Relaxed point defects in Cu2HgSnS4 (I-42m)

Each is one defect in a periodic cell, named by the atoms that it adds and removes. Nearby atoms may have rearranged, and its site needn't be the most stable one. Unless it was free, the lattice is the bulk crystal's, which may come from another functional.

Cu in place of one Sn atom (Cu13Hg6S24Sn5, charge -3), relaxed in r2SCAN:
48
Lattice="2.7935 -8.3805 -5.4646 2.7935 8.3805 -5.4646 8.3805 -2.7935 5.4646" pbc="T T T"
Hg 5.591 0.011 -10.9
Cu 5.559 -2.755 -8.129
Cu 8.322 0.011 -8.119
Cu 5.601 2.757 -8.142
S 6.95 -4.264 -7.01
S 9.829 -1.359 -6.994
S 4.357 -1.217 -6.971
S 6.81 1.235 -6.963
S 4.23 4.238 -6.991
Hg 2.974 -2.661 -5.598
Hg 8.249 2.653 -5.61
Sn 5.585 -5.557 -5.464
Cu 5.58 0.006 -5.499
Sn 11.152 0.011 -5.469
Sn 5.58 5.568 -5.454
Hg 8.203 -2.663 -5.328
Hg 2.926 2.616 -5.339
S 6.788 -1.231 -3.972
S 4.364 1.221 -3.966
S 6.912 -6.928 -3.921
S 4.223 -4.259 -3.92
S 9.838 -4.218 -3.936
S 12.498 -1.316 -3.921
S 9.823 1.345 -3.921
S 6.943 4.235 -3.928
S 4.258 6.914 -3.899
Cu 5.616 -2.77 -2.778
Cu 2.836 0.024 -2.798
Cu 8.323 -0.042 -2.803
Cu 5.566 2.745 -2.793
Cu 8.385 -5.574 -2.737
Cu 11.219 -2.805 -2.688
Cu 8.38 5.583 -2.732
S 7.057 1.45 -1.566
S 9.725 -7.032 -1.519
S 7.031 -4.134 -1.524
S 4.12 -1.48 -1.545
S 9.722 -1.439 -1.545
S 1.464 1.445 -1.54
S 9.721 4.122 -1.517
Sn 8.405 -2.804 -0.02
Hg 5.569 0.018 -0.035
Sn 8.364 2.777 0.029
S 9.725 -4.139 1.534
S 7.049 -1.457 1.523
S 9.748 1.46 1.533
Cu 8.386 -5.588 2.728
Cu 8.387 0.014 2.726

Cu in place of one Sn atom (Cu13Hg6S24Sn5, charge -2, atomic moments summing to 0.9 μB), relaxed in r2SCAN:
48
Lattice="2.7935 -8.3805 -5.4646 2.7935 8.3805 -5.4646 8.3805 -2.7935 5.4646" pbc="T T T"
Hg 5.593 0.012 -10.91
Cu 5.62 2.767 -8.151
Cu 5.553 -2.757 -8.128
Cu 8.328 0.015 -8.127
S 6.947 -4.259 -7.009
S 9.825 -1.357 -6.993
S 4.345 -1.218 -6.97
S 6.815 1.237 -6.961
S 4.233 4.225 -6.99
Hg 2.953 -2.665 -5.592
Hg 8.253 2.664 -5.605
Sn 5.584 -5.57 -5.466
Cu 5.585 0.005 -5.479
Sn 5.575 5.563 -5.447
Hg 8.213 -2.66 -5.344
Hg 2.926 2.617 -5.343
S 6.785 -1.222 -3.958
S 6.913 -6.93 -3.923
S 4.231 -4.248 -3.934
S 9.827 -4.212 -3.942
S 12.509 -1.313 -3.921
S 4.374 1.206 -3.949
S 9.822 1.349 -3.933
S 6.939 4.233 -3.927
S 4.252 6.918 -3.901
Cu 5.619 -2.763 -2.774
Cu 2.834 0.016 -2.788
Cu 8.33 -0.043 -2.798
Cu 5.561 2.745 -2.776
Cu 8.385 -5.574 -2.74
Cu 11.212 -2.803 -2.698
Cu 8.377 5.581 -2.731
S 1.463 1.445 -1.553
S 9.723 -7.031 -1.526
S 7.028 -4.134 -1.534
S 4.115 -1.487 -1.536
S 9.722 -1.441 -1.545
S 7.059 1.45 -1.549
S 9.725 4.123 -1.523
Sn 8.365 -8.369 -0.005
Sn 8.391 -2.805 -0.016
Hg 5.568 0.007 -0.03
Sn 8.372 2.787 0.025
S 9.721 -4.146 1.526
S 7.046 -1.455 1.527
S 9.755 1.456 1.528
Cu 8.39 -5.597 2.73
Cu 8.386 0.02 2.724

Hg in place of one S atom (Cu12Hg7S23Sn6, charge +2), loosely relaxed in r2SCAN:
48
Lattice="2.7935 -8.3805 -5.4646 2.7935 8.3805 -5.4646 8.3805 -2.7935 5.4646" pbc="T T T"
Cu 5.563 -2.769 -8.148
Hg 7.083 1.499 -7.312
S 6.923 -4.248 -7.006
S 9.794 -1.406 -6.98
S 4.181 4.229 -6.98
S 4.249 -1.367 -6.95
Sn 5.587 -5.619 -5.518
Sn 11.147 -0.021 -5.499
Hg 8.317 -2.84 -5.387
Sn 5.576 -0.007 -5.406
Hg 2.757 2.752 -5.374
S 6.968 -6.891 -3.934
S 4.297 -4.249 -3.931
S 9.862 -4.224 -3.899
S 12.495 -1.358 -3.937
S 6.91 -1.349 -3.868
S 4.233 1.323 -3.865
S 9.82 1.281 -3.893
S 6.869 4.238 -3.898
S 4.227 6.901 -3.948
Cu 5.899 -8.634 -3.087
Cu 2.538 -5.272 -3.067
Cu 8.423 -5.56 -2.726
Cu 5.602 -2.806 -2.703
Cu 2.77 -0.017 -2.719
Cu 8.36 -0.032 -2.689
Cu 5.56 2.777 -2.698
Cu 11.144 2.778 -2.733
Cu 8.355 5.56 -2.72
Cu 11.22 -2.818 -2.65
S 9.705 -7.062 -1.553
S 7.063 -4.126 -1.558
S 4.133 -1.465 -1.551
S 1.432 1.435 -1.572
S 9.746 -1.453 -1.539
S 7.033 1.451 -1.538
S 9.699 4.108 -1.543
Hg 11.104 -5.599 0.009
Sn 2.786 -2.814 -0.042
Sn 8.405 -2.757 0.009
Hg 5.641 -0.045 -0.03
Sn 8.362 2.788 0.02
Hg 5.824 -5.356 0.248
S 9.696 -4.143 1.556
S 7.03 -1.472 1.568
S 9.717 1.474 1.564
Cu 8.373 0.007 2.723
Hg 8.358 -2.808 5.418

Hg in place of one S atom (Cu12Hg7S23Sn6, charge -2), relaxed in r2SCAN:
48
Lattice="2.7935 -8.3805 -5.4646 2.7935 8.3805 -5.4646 8.3805 -2.7935 5.4646" pbc="T T T"
Hg 5.565 0.036 -10.837
Cu 5.601 -2.724 -8.118
Hg 6.903 1.349 -7.985
S 9.839 -1.457 -7.029
S 4.165 4.227 -6.952
S 6.929 -4.213 -6.948
S 4.342 -1.228 -6.933
Hg 8.059 2.39 -5.648
Sn 5.554 -5.566 -5.462
Sn 11.008 0.087 -5.493
Hg 8.291 -2.698 -5.351
Sn 5.853 0.238 -5.365
Sn 5.631 5.426 -5.402
Hg 2.865 2.675 -5.289
S 7.088 -6.865 -4.038
S 4.24 -4.064 -4.048
S 12.415 -1.235 -3.984
S 4.299 6.875 -3.956
S 9.875 -4.169 -3.871
S 9.771 1.349 -3.819
S 6.978 4.15 -3.848
S 6.902 -1.409 -3.721
S 4.216 1.272 -3.712
Cu 6.064 -8.661 -3.175
Cu 2.473 -5.095 -3.167
Cu 8.398 -5.499 -2.686
Cu 11.241 -2.735 -2.654
Cu 8.396 -0.052 -2.662
Cu 5.567 2.797 -2.655
Cu 11.124 2.777 -2.713
Cu 8.429 5.505 -2.749
Cu 5.603 -2.902 -2.593
Cu 2.734 -0.097 -2.649
S 9.682 -7.053 -1.563
S 4.103 -1.551 -1.501
S 9.779 -1.434 -1.45
S 1.416 1.449 -1.517
S 7.073 1.46 -1.486
S 9.747 4.126 -1.469
S 7.014 -4.237 -1.398
Hg 11.104 -5.393 -0.226
Hg 5.647 -0.13 -0.089
Sn 8.383 -2.839 -0.006
Sn 8.38 2.815 0.074
S 9.687 -4.173 1.584
S 7.068 -1.475 1.566
S 9.751 1.499 1.601
Cu 8.382 0.018 2.731

Hg in place of one S atom (Cu12Hg7S23Sn6, charge -4), loosely relaxed in r2SCAN:
48
Lattice="2.7935 -8.3805 -5.4646 2.7935 8.3805 -5.4646 8.3805 -2.7935 5.4646" pbc="T T T"
Cu 5.615 -2.801 -8.059
S 4.35 -1.19 -7.027
S 6.798 -4.361 -6.867
S 9.82 -1.555 -6.903
S 4.121 4.279 -6.842
Hg 8.088 2.439 -5.674
Hg 2.87 -8.237 -5.479
Sn 11.047 0.075 -5.497
Sn 5.9 0.262 -5.474
Hg 8.125 -2.893 -5.372
Sn 5.633 5.514 -5.365
Sn 5.312 -5.803 -5.181
Hg 2.849 2.678 -5.249
S 12.46 -1.219 -3.962
S 9.881 -4.172 -3.871
S 4.056 -3.809 -3.869
S 4.251 6.889 -3.91
S 7.323 -7.073 -3.846
S 6.938 -1.354 -3.764
S 4.25 1.234 -3.777
S 9.821 1.367 -3.826
S 6.924 4.161 -3.841
Cu 6.074 -8.775 -3.072
Cu 2.399 -5.054 -3.071
Cu 2.758 -0.146 -2.76
Cu 11.224 -2.693 -2.699
Cu 8.447 -0.044 -2.694
Cu 11.152 2.8 -2.705
Cu 8.396 5.505 -2.745
Hg 4.236 -6.906 -2.615
Cu 8.468 -5.525 -2.642
Cu 5.624 -2.791 -2.586
Cu 5.486 2.799 -2.644
S 1.36 1.361 -1.787
S 7.12 1.511 -1.563
S 9.787 -7.069 -1.511
S 7.058 -4.171 -1.481
S 4.1 -1.473 -1.458
S 9.751 4.144 -1.472
S 9.774 -1.433 -1.437
Hg 11.265 -5.426 -0.259
Hg 5.658 0.018 -0.144
Sn 8.377 -2.841 0.012
Sn 8.381 2.837 0.055
S 9.692 -4.234 1.491
S 6.98 -1.513 1.488
S 9.717 1.505 1.592
Cu 8.329 -0.008 2.633

Hg in place of one S atom (Cu12Hg7S23Sn6, charge +1, atomic moments summing to 0.8 μB), loosely relaxed in r2SCAN:
48
Lattice="2.7935 -8.3805 -5.4646 2.7935 8.3805 -5.4646 8.3805 -2.7935 5.4646" pbc="T T T"
Cu 5.565 -2.785 -8.152
Hg 7.21 1.61 -7.327
S 6.927 -4.25 -7.001
S 4.214 -1.384 -6.981
S 9.804 -1.42 -6.969
S 4.185 4.232 -6.969
Sn 5.581 -5.609 -5.514
Sn 5.6 0.034 -5.475
Sn 11.141 -0.014 -5.492
Sn 5.575 5.563 -5.475
Hg 8.276 -2.807 -5.36
Hg 2.802 2.728 -5.35
S 6.998 -6.894 -3.974
S 4.277 -4.218 -3.968
S 9.844 -4.228 -3.915
S 6.88 -1.354 -3.857
S 12.487 -1.348 -3.926
S 9.805 1.275 -3.89
S 6.865 4.215 -3.888
S 4.233 6.912 -3.917
S 4.211 1.285 -3.84
Cu 5.935 -8.633 -3.079
Cu 2.539 -5.26 -3.068
Cu 8.418 -5.57 -2.717
Cu 5.579 -2.814 -2.692
Cu 11.194 -2.814 -2.677
Cu 8.354 -0.054 -2.695
Cu 2.755 -0.047 -2.695
Cu 5.54 2.754 -2.697
Cu 11.126 2.759 -2.722
Cu 8.354 5.542 -2.724
S 9.701 -7.069 -1.551
S 7.1 -4.091 -1.561
S 1.424 1.434 -1.557
S 4.121 -1.485 -1.536
S 9.759 -1.44 -1.527
S 7.047 1.45 -1.548
S 9.702 4.107 -1.527
Hg 5.649 -0.051 -0.051
Hg 11.106 -5.558 -0.029
Sn 8.424 -2.751 0.013
Sn 8.358 2.783 0.025
Hg 11.154 5.578 -0.022
Hg 5.814 -5.367 0.198
S 9.676 -4.159 1.569
S 7.028 -1.48 1.567
S 9.716 1.465 1.556
Cu 8.373 0.003 2.721

Hg in place of one S atom (Cu12Hg7S23Sn6, charge -1, atomic moments summing to 0.7 μB), relaxed in r2SCAN:
48
Lattice="2.7935 -8.3805 -5.4646 2.7935 8.3805 -5.4646 8.3805 -2.7935 5.4646" pbc="T T T"
Hg 5.563 0.015 -10.88
Cu 5.604 -2.72 -8.111
Hg 6.951 1.395 -7.947
S 6.939 -4.209 -6.955
S 9.831 -1.418 -7.018
S 4.163 4.191 -6.961
S 4.425 -1.148 -6.935
Sn 5.564 -5.565 -5.478
Hg 8.055 2.406 -5.503
Sn 5.593 5.457 -5.452
Hg 8.298 -2.72 -5.352
Sn 5.891 0.262 -5.281
Hg 2.819 2.657 -5.297
S 4.233 -4.082 -4.058
S 7.084 -6.865 -4.049
S 12.424 -1.275 -3.996
S 4.288 6.875 -3.972
S 9.879 -4.176 -3.863
S 6.922 4.199 -3.872
S 9.812 1.303 -3.842
S 6.912 -1.431 -3.711
S 4.202 1.287 -3.717
Cu 6.044 -8.656 -3.185
Cu 2.467 -5.13 -3.187
Cu 8.386 -5.506 -2.691
Cu 2.721 -0.088 -2.662
Cu 8.396 -0.055 -2.663
Cu 5.571 2.791 -2.663
Cu 11.133 2.765 -2.713
Cu 8.395 5.517 -2.737
Cu 5.58 -2.912 -2.606
Cu 11.236 -2.743 -2.64
S 9.716 -7.014 -1.553
S 4.097 -1.536 -1.513
S 1.414 1.451 -1.519
S 7.081 1.463 -1.504
S 9.725 4.117 -1.494
S 6.959 -4.275 -1.399
S 9.735 -1.479 -1.438
Hg 11.187 -5.34 -0.213
Sn 8.285 -8.308 -0.051
Hg 5.661 -0.118 -0.091
Sn 8.337 -2.87 0.018
Sn 8.378 2.809 0.075
S 9.689 -4.185 1.572
S 7.054 -1.475 1.575
S 9.758 1.507 1.607
Cu 8.381 0.024 2.733

Hg in place of one Sn atom (Cu12Hg7S24Sn5, charge -2), loosely relaxed in r2SCAN:
48
Lattice="2.7935 -8.3805 -5.4646 2.7935 8.3805 -5.4646 8.3805 -2.7935 5.4646" pbc="T T T"
Hg 5.568 0.007 -10.879
Cu 5.575 -2.819 -8.229
S 4.207 -1.362 -7.151
S 6.954 1.366 -7.132
S 6.929 -4.231 -6.997
S 9.827 -1.356 -7.013
S 4.224 4.237 -6.998
Hg 2.893 -2.69 -5.569
Sn 5.577 -5.554 -5.464
Hg 5.568 -0.01 -5.473
Sn 11.145 0.012 -5.476
Hg 8.28 2.678 -5.545
Sn 5.582 5.552 -5.455
Hg 8.235 -2.673 -5.403
Hg 2.925 2.645 -5.394
S 6.954 -6.913 -3.966
S 9.799 -4.236 -3.973
S 4.236 -4.21 -3.94
S 12.479 -1.304 -3.917
S 9.831 1.351 -3.919
S 6.952 4.239 -3.923
S 4.266 6.911 -3.916
S 6.951 -1.353 -3.788
S 4.23 1.355 -3.771
Cu 5.608 -8.379 -2.754
Cu 11.136 -2.786 -2.768
Cu 2.788 -5.558 -2.748
Cu 8.385 -5.579 -2.737
Cu 5.605 -2.82 -2.701
Cu 2.77 -0.012 -2.702
Cu 8.408 0.004 -2.716
Cu 5.602 2.823 -2.719
Cu 11.171 2.794 -2.73
S 7.064 1.467 -1.554
S 9.711 -7.046 -1.535
S 7.053 -4.165 -1.494
S 4.123 -1.49 -1.528
S 9.744 -1.452 -1.511
S 1.423 1.452 -1.506
S 9.722 4.127 -1.518
Hg 5.601 -0.002 -0.051
Sn 8.406 -2.812 0.001
Sn 8.372 2.784 0.027
S 7.05 -1.462 1.53
S 9.726 1.417 1.499
S 9.73 -4.15 1.552
Cu 5.594 -2.797 2.731
Cu 8.377 0.006 2.73

Hg in place of one Sn atom (Cu12Hg7S24Sn5, charge -1, atomic moments summing to 0.9 μB), loosely relaxed in r2SCAN:
48
Lattice="2.7935 -8.3805 -5.4646 2.7935 8.3805 -5.4646 8.3805 -2.7935 5.4646" pbc="T T T"
Hg 5.574 0.007 -10.884
Cu 5.566 -2.816 -8.226
S 4.201 -1.362 -7.148
S 6.956 1.37 -7.132
S 6.93 -4.223 -7
S 9.823 -1.357 -7.014
S 4.224 4.229 -6.997
Hg 2.882 -2.692 -5.558
Sn 5.578 -5.56 -5.467
Hg 5.578 -0.003 -5.482
Hg 8.28 2.682 -5.536
Sn 5.581 5.551 -5.454
Hg 8.254 -2.676 -5.403
Hg 2.918 2.661 -5.383
S 6.954 -6.915 -3.967
S 9.798 -4.238 -3.97
S 4.24 -4.207 -3.944
S 12.484 -1.306 -3.921
S 9.83 1.349 -3.921
S 6.945 4.235 -3.922
S 4.264 6.913 -3.917
S 6.949 -1.352 -3.794
S 4.23 1.345 -3.777
Cu 5.611 -8.374 -2.756
Cu 2.795 -5.553 -2.753
Cu 11.135 -2.79 -2.771
Cu 8.386 -5.578 -2.736
Cu 5.617 -2.815 -2.7
Cu 2.773 -0.009 -2.697
Cu 8.406 -0.006 -2.713
Cu 5.589 2.813 -2.713
Cu 11.174 2.79 -2.727
Cu 8.382 5.581 -2.733
S 9.711 -7.045 -1.541
S 7.049 -4.169 -1.497
S 4.122 -1.494 -1.528
S 9.75 -1.453 -1.509
S 1.423 1.45 -1.514
S 7.063 1.464 -1.544
S 9.727 4.132 -1.522
Sn 8.352 -8.368 -0.016
Sn 8.396 -2.811 0.004
Hg 5.6 -0.01 -0.044
Sn 8.38 2.794 0.019
S 9.727 -4.151 1.547
S 7.047 -1.462 1.533
S 9.722 1.42 1.502
Cu 8.377 0.009 2.732

Sn in place of one S atom (Cu12Hg6S23Sn7, charge -2), loosely relaxed in r2SCAN:
48
Lattice="2.7935 -8.3805 -5.4646 2.7935 8.3805 -5.4646 8.3805 -2.7935 5.4646" pbc="T T T"
Hg 5.587 0.011 -10.804
Cu 5.579 -2.736 -8.155
Sn 6.964 1.355 -7.461
S 6.92 -4.24 -6.98
S 9.899 -1.476 -7.049
S 4.207 -1.346 -6.956
S 4.108 4.291 -7.05
Sn 5.575 -5.565 -5.456
Sn 11.046 -0.006 -5.471
Hg 8.053 2.746 -5.476
Hg 8.316 -2.694 -5.431
Sn 5.668 0.052 -5.445
Hg 2.941 2.72 -5.394
Sn 5.549 5.459 -5.44
S 7.043 -6.929 -4.034
S 4.251 -4.124 -4.003
S 9.853 -4.214 -3.929
S 12.477 -1.256 -3.939
S 9.807 1.36 -3.904
S 4.306 6.893 -3.924
S 6.896 -1.39 -3.805
S 4.214 1.26 -3.784
S 6.895 4.31 -3.753
Cu 5.865 -8.561 -2.903
Cu 2.631 -5.303 -2.897
Cu 8.385 -5.562 -2.752
Cu 8.408 -0.029 -2.757
Cu 11.206 -2.773 -2.72
Cu 5.568 2.76 -2.692
Cu 5.615 -2.859 -2.625
Cu 2.754 -0.087 -2.643
S 9.656 -7.102 -1.566
S 7.109 1.472 -1.559
S 7.105 -4.166 -1.471
S 4.113 -1.548 -1.491
S 9.781 -1.415 -1.514
S 1.432 1.446 -1.498
S 9.758 4.146 -1.464
Hg 11.059 -5.562 -0.138
Hg 5.647 -0.055 -0.112
Sn 8.433 -2.793 -0.034
Sn 8.394 2.795 0.037
S 7.098 -1.452 1.512
S 9.713 -4.14 1.554
S 9.753 1.461 1.555
Cu 8.287 -5.529 2.669
Cu 5.723 -2.82 2.691
Cu 8.398 0.006 2.733

Sn in place of one S atom (Cu12Hg6S23Sn7, charge -1, atomic moments summing to 0.6 μB), loosely relaxed in r2SCAN:
48
Lattice="2.7935 -8.3805 -5.4646 2.7935 8.3805 -5.4646 8.3805 -2.7935 5.4646" pbc="T T T"
Hg 5.571 0.015 -10.866
Cu 5.577 -2.745 -8.151
Sn 6.968 1.387 -7.475
S 6.925 -4.237 -6.998
S 9.853 -1.434 -7.009
S 4.167 4.251 -6.988
S 4.209 -1.359 -6.945
Sn 5.575 -5.564 -5.473
Sn 11.051 0.038 -5.481
Hg 8.133 2.653 -5.503
Hg 8.299 -2.753 -5.399
Sn 5.665 0.054 -5.444
Hg 2.866 2.693 -5.363
Sn 5.592 5.475 -5.432
S 7.053 -6.888 -4.032
S 4.269 -4.119 -3.998
S 12.443 -1.279 -3.976
S 4.279 6.889 -3.95
S 9.861 -4.208 -3.916
S 9.819 1.354 -3.87
S 6.902 -1.372 -3.814
S 4.235 1.27 -3.796
S 6.934 4.275 -3.806
Cu 5.912 -8.571 -3.01
Cu 2.582 -5.265 -3.024
Cu 8.397 -5.538 -2.728
Cu 11.215 -2.779 -2.7
Cu 2.759 -0.065 -2.67
Cu 8.394 -0.019 -2.727
Cu 5.581 2.781 -2.701
Cu 11.134 2.806 -2.737
Cu 5.621 -2.845 -2.627
S 9.669 -7.083 -1.565
S 7.096 -4.153 -1.464
S 4.109 -1.528 -1.505
S 9.768 -1.429 -1.511
S 1.433 1.446 -1.517
S 7.076 1.465 -1.536
S 9.747 4.12 -1.485
Hg 11.054 -5.533 -0.107
Hg 5.65 -0.081 -0.09
Sn 8.413 -2.791 -0.008
Sn 8.384 2.792 0.04
S 7.073 -1.457 1.546
S 9.699 -4.141 1.573
S 9.747 1.467 1.566
Cu 5.68 -2.816 2.746
Cu 8.396 0.008 2.733

Sn in place of one Cu atom (Cu11Hg6S24Sn7, charge +3), loosely relaxed in r2SCAN:
48
Lattice="2.7935 -8.3805 -5.4646 2.7935 8.3805 -5.4646 8.3805 -2.7935 5.4646" pbc="T T T"
Cu 5.597 -2.803 -8.189
S 6.934 -4.237 -7.012
S 4.275 -1.353 -7.026
S 9.808 -1.351 -7.017
S 7.015 1.297 -6.914
S 4.156 4.299 -6.89
Sn 5.662 -5.657 -5.533
Hg 8.394 -2.822 -5.461
Sn 5.52 -0.072 -5.382
S 4.29 -4.146 -4.027
S 12.449 -1.448 -4.018
S 6.938 -6.923 -3.918
S 9.843 -4.246 -3.92
S 6.95 -1.352 -3.909
S 9.829 1.306 -3.882
S 4.267 1.356 -3.881
S 6.921 4.229 -3.86
S 4.246 6.914 -3.892
Cu 5.62 -8.39 -2.779
Cu 8.393 -5.589 -2.757
Sn 2.779 -5.583 -2.744
Cu 5.602 -2.762 -2.726
Cu 11.163 -2.843 -2.7
Cu 2.792 0.012 -2.739
Cu 8.365 -0.014 -2.708
Cu 5.59 2.79 -2.677
Cu 11.139 2.808 -2.747
S 9.729 -7.067 -1.595
S 7.049 -4.141 -1.578
S 9.715 -1.48 -1.559
S 4.135 -1.439 -1.554
S 1.442 1.473 -1.58
S 9.694 4.13 -1.551
S 7.051 1.45 -1.546
Hg 10.954 -5.413 -0.167
Hg 0.178 -0.174 -0.174
Sn 8.307 -8.315 -0.075
Sn 8.345 -2.778 -0.001
Hg 5.632 0.003 -0.013
Sn 8.375 2.784 0.006
Hg 5.751 -5.416 0.145
Sn 2.896 -2.731 0.075
Hg 10.985 -0.185 0.162
S 9.699 -4.11 1.56
S 7.032 -1.451 1.552
S 9.729 1.484 1.564
Cu 5.576 -2.778 2.724
Cu 8.388 0.005 2.681

Sn in place of one Cu atom (Cu11Hg6S24Sn7, charge +2, atomic moments summing to 0.8 μB), relaxed in r2SCAN:
48
Lattice="2.7935 -8.3805 -5.4646 2.7935 8.3805 -5.4646 8.3805 -2.7935 5.4646" pbc="T T T"
Cu 5.593 -2.796 -8.198
S 6.967 -4.235 -7.059
S 9.799 -1.368 -7.043
S 4.271 -1.346 -7.025
S 7.089 1.195 -6.824
S 4.073 4.388 -6.823
Sn 5.67 -5.61 -5.553
Hg 8.39 -2.818 -5.465
Sn 5.554 -0.1 -5.372
S 4.413 -4.034 -4.116
S 12.335 -1.532 -4.081
S 6.917 -6.924 -3.933
S 9.804 -4.286 -3.918
S 6.986 -1.357 -3.879
S 4.286 1.34 -3.886
S 9.857 1.321 -3.887
S 6.918 4.259 -3.891
S 4.213 6.956 -3.903
Cu 5.616 -8.405 -2.788
Sn 2.797 -5.58 -2.755
Cu 8.367 -5.618 -2.736
Cu 11.111 -2.878 -2.683
Cu 5.651 -2.76 -2.673
Cu 2.8 0.007 -2.74
Cu 8.4 0.001 -2.717
Cu 5.624 2.783 -2.709
S 9.71 -7.085 -1.572
S 1.459 1.473 -1.579
S 9.681 4.14 -1.559
S 7.055 -4.165 -1.536
S 9.719 -1.474 -1.537
S 4.135 -1.448 -1.549
S 7.065 1.446 -1.548
Sn 8.284 -8.356 -0.073
Hg 10.999 -5.471 -0.139
Hg 0.101 -0.085 -0.146
Sn 8.352 -2.781 0.009
Hg 5.62 0.015 -0.02
Sn 8.379 2.791 0.006
Hg 5.677 -5.48 0.123
Sn 2.843 -2.71 0.074
Hg 11.053 -0.138 0.136
S 7.031 -1.444 1.549
S 9.713 -4.111 1.552
S 9.717 1.477 1.567
Cu 8.344 -5.536 2.709
Cu 5.583 -2.776 2.719
Cu 8.384 0.003 2.701

Sn in place of one Hg atom (Cu12Hg5S24Sn7, charge +2), loosely relaxed in r2SCAN:
48
Lattice="2.7935 -8.3805 -5.4646 2.7935 8.3805 -5.4646 8.3805 -2.7935 5.4646" pbc="T T T"
Cu 5.591 -2.779 -8.209
Cu 8.365 -0.001 -8.201
Cu 5.576 2.771 -8.189
S 6.906 -4.26 -7.028
S 9.819 -1.356 -7.027
S 4.254 -1.336 -7.01
S 6.918 1.326 -6.985
S 4.227 4.233 -7.016
Hg 8.347 -2.782 -5.472
Sn 13.952 -2.793 -5.458
Sn 5.61 -5.545 -5.411
Sn 5.574 -0.008 -5.436
S 12.55 -1.379 -3.974
S 4.204 6.972 -3.982
S 6.935 -6.934 -3.926
S 4.224 -4.242 -3.906
S 9.826 -4.228 -3.919
S 6.93 -1.337 -3.907
S 4.242 1.347 -3.895
S 9.844 1.331 -3.898
S 6.923 4.257 -3.899
Cu 8.381 -5.581 -2.736
Cu 5.586 -2.787 -2.736
Cu 11.183 -2.79 -2.737
Cu 2.782 0.009 -2.734
Cu 8.373 0.002 -2.731
Cu 5.595 2.795 -2.735
S 9.73 -7.039 -1.557
S 7.03 -4.142 -1.552
S 9.73 -1.46 -1.559
S 4.14 -1.445 -1.556
S 7.062 1.474 -1.56
S 1.401 1.389 -1.493
S 9.769 4.166 -1.486
Sn 8.33 -8.33 -0.056
Sn 2.843 -2.842 -0.056
Hg 5.597 -5.589 -0.017
Hg 11.171 -5.567 -0.011
Sn 8.384 -2.807 -0.023
Hg 5.602 0.002 -0.019
Hg 11.167 -0.041 -0.008
Sn 8.341 2.742 0.072
S 9.717 -4.124 1.535
S 7.053 -1.462 1.524
S 9.737 1.429 1.571
Cu 8.378 -5.57 2.728
Cu 5.606 -2.796 2.72
Cu 8.383 -0.027 2.745
